Relaxed point defects in Zn3MoN4 (Pmn21)

Each is one defect in a periodic cell, named by the atoms that it adds and removes. Nearby atoms may have rearranged, and its site needn't be the most stable one. Unless it was free, the lattice is the bulk crystal's, which may come from another functional.

One N vacancy (Mo8N31Zn24, net moment 1 μB), relaxed in r2SCAN:
63
Lattice="6.4994 5.6227 -5.2956 6.4994 -5.6227 -5.2956 -6.4994 -5.6227 -5.2956" pbc="T T T"
N 4.797 -3.781 -13.849
N 8.202 -3.781 -13.849
Zn 6.499 -4.695 -13.234
N 3.253 -4.645 -11.392
N 6.499 -4.814 -11.199
N 1.543 -1.833 -11.205
N 4.966 -1.827 -11.249
N 8.032 -1.827 -11.249
N 1.546 -7.425 -11.146
Zn 1.606 -9.379 -10.584
Zn 3.266 -6.534 -10.588
Zn 1.599 -3.76 -10.595
Zn 4.886 -3.736 -10.594
Zn 8.113 -3.736 -10.594
Zn 3.257 -0.934 -10.6
Mo 6.499 -0.95 -10.62
Zn 9.742 -0.934 -10.6
Mo 0 -6.605 -10.529
N 6.499 -0.964 -8.763
N 0 -0.968 -8.742
N -1.701 -3.808 -8.554
N 1.701 -3.808 -8.554
N 4.787 -3.78 -8.557
N 8.212 -3.78 -8.557
N 3.252 -0.808 -8.555
N 9.747 -0.808 -8.555
N 4.789 1.832 -8.563
N 8.21 1.832 -8.563
N 3.204 -6.43 -8.548
Zn -1.511 -7.452 -8.011
Zn 1.511 -7.452 -8.011
Zn 0 -4.804 -8.037
Mo -3.247 -4.663 -7.941
Mo 3.247 -4.663 -7.941
Zn 6.499 -4.686 -7.948
Zn -1.63 -1.88 -7.94
Zn 1.63 -1.88 -7.94
Zn 4.873 -1.862 -7.929
Zn 8.126 -1.862 -7.929
Zn 6.499 0.924 -7.916
Mo 3.246 0.961 -7.946
Mo 9.753 0.961 -7.946
N -3.254 -4.647 -6.086
N 3.254 -4.647 -6.086
N 3.246 0.977 -6.097
N 0 -4.819 -5.962
N 6.499 -4.82 -5.915
N -1.537 -1.829 -5.908
N 1.537 -1.829 -5.908
N 4.953 -1.803 -5.85
N 6.499 0.798 -5.89
N 4.957 3.79 -5.91
Zn -1.605 -3.755 -5.3
Zn 1.605 -3.755 -5.3
Zn 4.893 -3.756 -5.288
Mo 0 -0.952 -5.29
Zn 3.233 -0.911 -5.292
Zn 4.901 1.863 -5.299
Mo 6.499 4.663 -5.3
N 0 -0.966 -3.436
N 3.295 -0.807 -3.253
Zn -1.655 -1.87 -2.644
Zn 1.655 -1.87 -2.644
